Relaxed structures from a DFT study of the recoil ejection of SiF from the surface of Si(111), with one Cl on each top Si atom, then modified (Cl replaced by F: 7.8 per nm²)

They can include metastable forms, forms that only their symmetry keeps from distorting, and reference structures, such as a clean host or a free molecule. Many lattices were held, and may come from another functional. Learned potentials proposed many of the starting structures, and made any amorphous part.

A slab (9 F, 9 H and 54 Si atoms), relaxed in r2SCAN with the first 27 atoms held:
72
Lattice="11.531 0 0 -5.7655 9.9861 0 0 0 24.1" pbc="T T F"
H 1.921 1.11 2
H 5.765 1.11 2
H 9.609 1.11 2
H 0 4.439 2
H 3.843 4.439 2
H 7.687 4.439 2
H -1.922 7.767 2
H 1.921 7.767 2
H 5.765 7.767 2
Si 1.922 1.11 3.495
Si 5.765 1.11 3.495
Si 9.609 1.11 3.495
Si 0 4.438 3.495
Si 3.844 4.438 3.495
Si 7.687 4.438 3.495
Si -1.922 7.767 3.495
Si 1.922 7.767 3.495
Si 5.766 7.767 3.495
Si 0 0 4.28
Si 3.844 0 4.28
Si 7.687 0 4.28
Si -1.922 3.329 4.28
Si 1.922 3.329 4.28
Si 5.766 3.329 4.28
Si -3.844 6.657 4.28
Si 0 6.657 4.28
Si 3.844 6.657 4.28
Si -0.001 0.001 6.628
Si 3.843 0.001 6.628
Si 7.687 0.001 6.628
Si -1.923 3.33 6.628
Si 1.921 3.33 6.628
Si 5.765 3.33 6.628
Si -3.845 6.659 6.628
Si -0.001 6.658 6.627
Si 3.843 6.659 6.628
Si 0 2.22 7.412
Si 3.843 2.22 7.412
Si 7.687 2.22 7.412
Si -1.923 5.549 7.412
Si 1.922 5.549 7.412
Si 5.765 5.549 7.412
Si -3.844 8.877 7.412
Si 0 8.878 7.412
Si 3.843 8.877 7.412
Si 0 2.219 9.767
Si 3.843 2.219 9.768
Si 7.687 2.219 9.768
Si -1.922 5.548 9.766
Si 1.921 5.548 9.766
Si 5.765 5.548 9.768
Si -3.844 8.877 9.767
Si 0 8.877 9.766
Si 3.843 8.877 9.767
Si 1.922 1.11 10.52
Si 5.765 1.109 10.521
Si 9.609 1.11 10.52
Si 0 4.438 10.52
Si 3.843 4.438 10.521
Si 7.688 4.439 10.521
Si -1.922 7.767 10.52
Si 1.922 7.767 10.52
Si 5.765 7.767 10.52
F 1.921 1.11 12.131
F 5.765 1.111 12.131
F 9.609 1.11 12.132
F 0 4.439 12.131
F 3.844 4.438 12.131
F 7.687 4.439 12.131
F -1.922 7.768 12.131
F 1.922 7.768 12.131
F 5.765 7.768 12.131
